Relaxed point defects in SrGeO3 (Pm-3m)

Each is one defect in a periodic cell, named by the atoms that it adds and removes. Nearby atoms may have rearranged, and its site needn't be the most stable one. Unless it was free, the lattice is the bulk crystal's, which may come from another functional.

O in place of one Sr atom (Ge16O49Sr15, charge -4), loosely relaxed in r2SCAN:
80
Lattice="7.6058 7.6058 0 7.6058 0 -7.6058 0 7.6058 -7.6058" pbc="T T T"
Ge 13.362 13.335 -13.385
Ge 9.457 9.464 -13.349
O 5.676 7.61 -13.227
O 9.538 7.606 -13.217
O 13.296 11.393 -13.212
O 5.699 5.765 -11.41
Sr 3.808 7.606 -11.403
Sr 7.597 7.608 -11.438
O 5.695 9.453 -11.407
O 9.509 9.53 -11.413
Sr 11.413 11.41 -11.409
Sr 15.21 11.409 -11.409
O 9.507 13.287 -11.404
O 7.598 1.999 -9.576
O 13.3 11.426 -9.607
O 7.596 13.214 -9.577
O 9.516 3.802 -9.485
O 3.788 5.721 -9.5
Ge 5.698 5.7 -9.521
O 7.612 5.708 -9.5
Ge 9.521 5.704 -9.512
O 5.711 7.607 -9.451
O 9.506 7.606 -9.529
O 3.789 9.49 -9.496
Ge 5.697 9.513 -9.52
O 7.613 9.503 -9.501
Ge 9.521 9.507 -9.511
O 11.415 9.488 -9.516
O 9.519 11.411 -9.484
Ge 9.457 13.354 -9.468
Ge 13.359 9.483 -9.435
O 5.568 2.233 -7.604
Sr 3.756 3.85 -7.606
Sr 7.615 3.795 -7.606
Sr 11.361 3.756 -7.603
O 1.942 5.676 -7.606
O 5.708 5.654 -7.604
O 9.51 5.732 -7.606
Sr 3.761 7.605 -7.606
Sr 7.611 7.607 -7.606
Sr 11.537 7.606 -7.608
O 14.244 7.603 -7.588
O 1.94 9.536 -7.605
O 9.511 9.479 -7.606
O 5.71 9.558 -7.608
Sr 7.615 11.418 -7.607
O 5.566 12.977 -7.61
Ge 5.749 1.887 -5.771
O 5.713 7.606 -5.761
O 3.809 1.886 -5.693
O 9.522 3.802 -5.727
Ge 1.85 5.748 -5.744
O 3.789 5.725 -5.714
Ge 5.697 5.699 -5.692
O 7.612 5.706 -5.712
Ge 9.521 5.705 -5.7
O 11.416 5.728 -5.696
O 9.501 7.606 -5.68
O 3.788 9.489 -5.714
Ge 5.698 9.513 -5.692
O 7.612 9.507 -5.71
Ge 9.52 9.508 -5.7
O 9.519 11.411 -5.727
O 7.597 2.004 -5.631
O 5.69 3.819 -5.605
O 7.599 13.208 -5.634
O 1.901 1.925 -3.799
Sr 3.801 3.803 -3.803
Sr 7.606 3.804 -3.802
O 1.899 5.683 -3.807
O 5.698 5.76 -3.805
Sr 3.808 7.606 -3.808
Sr 7.595 7.605 -3.773
O 5.698 9.448 -3.803
O 5.694 3.788 -2.002
O 5.671 7.603 -1.983
O 9.541 7.606 -1.995
Ge 1.85 1.859 -1.862
O 3.808 5.716 -1.916
Ge 5.747 5.721 -1.836
